Crystal record: Li12BiSb3 (Imm2)

Li12BiSb3 was built from Fr3Bi (P63/mmc; itself a constructed crystal) by replacing Fr by Li, then replacing 75% of the Bi by Sb in an ordered pattern.

We optimised the atoms and lattice with plane-wave PBEsol in VASP, keeping the symmetry. We then ran the hybrid HSE06 (VASP) on the result. For comparison we relaxed it with the machine-learned potential SevenNet-l3i5.

Computing times, on virtual CPUs of a shared Intel Xeon server
Method | k-points | One run
PBEsol (VASP) | 7×7×7 | 2.7 min on 6 CPUs
r2SCAN (VASP) | 7×7×7 | 2.6 min on 12 CPUs
HSE06 (VASP) | 4×4×4 | 32 min on 16 CPUs
SevenNet-l3i5 | n/a | 1.1 s on 1 CPU
One run is the wall time to compute the 16-atom cell from scratch, at fixed geometry with those k-points, plus any analysis of its bands, orbitals and charges, which differs between methods. Semilocal runs correct the energies, forces and stresses of HSE06 (VASP) for a coarse k-mesh, and a single run's time leaves them out.

Spin-orbit coupling is left out of the properties listed below, though the crystal holds Bi and Sb. The HSE06 k-mesh is coarse, which can put its gap about 0.05 eV off.

Property | Method and value
Band gap (eV) | PBEsol gives 0.36, HSE06 gives 0.85
Formation energy (eV/atom) | PBEsol gives −0.617, SevenNet-l3i5 gives −0.599
Volume per atom (Å³) | PBEsol gives 19.57, SevenNet-l3i5 gives 20.29
Harmonic-mean electron mass (m_e) | PBEsol gives 0.273

In PBEsol the gap is indirect; the valence edge is mainly Sb p and Bi p; the conduction edge is mainly Li p.

At 0 K, SevenNet-l3i5 finds no imaginary vibration in a supercell of 64 atoms.

The crystal is orthorhombic (Imm2). Its primitive cell in POSCAR format:
Li12BiSb3
1.0
-4.6672 0 0
0 8.0835 0
-2.3336 -4.0417 -8.3
Sb Bi Li
3 1 12
Direct
0.1254 0.2079 0.7491
0.6246 0.7088 0.7509
0.875 0.791 0.25
0.375 0.2922 0.25
0.1247 0.8753 0.7506
0.6253 0.3747 0.7494
0.375 0.6279 0.25
0.875 0.1219 0.25
0.2934 0.0375 0.4131
0.7929 0.5429 0.4141
0.7065 0.9606 0.5869
0.2045 0.4618 0.591
0.5455 0.1208 0.909
0.0435 0.6237 0.9131
0.4566 0.8743 0.0869
0.9571 0.3788 0.0859